Relaxed crystal structures

FeO (P21/c), relaxed in r2SCAN+U:
{"group": "P2_1/c", "cell": {"a": 5.268, "b": 3.098, "c": 5.308, "beta": 107.83}, "sites": [["Fe", "2b", 0.5, 0, 0], ["Fe", "2c", 0, 0, 0.5], ["O", "4e", 0.2482, 0.0256, 0.2235]]}

FeO (I41/a), relaxed in r2SCAN+U:
{"group": "I4_1/a", "origin": 2, "cell": {"a": 6.207, "c": 8.545}, "sites": [["Fe", "8c", 0, 0, 0], ["Fe", "8d", 0, 0, 0.5], ["O", "16f", 0.2628, 0.2627, 0.0111]]}

FeO (C2/c), relaxed in r2SCAN+U:
{"group": "C2/c", "cell": {"a": 13.798, "b": 3.062, "c": 6.014, "beta": 103.09}, "sites": [["Fe", "4a", 0, 0, 0], ["Fe", "8f", 0.166, 0.4971, 0.8279], ["O", "4e", 0, 0.5446, 0.25], ["O", "8f", 0.1669, 0.047, 0.0815]]}
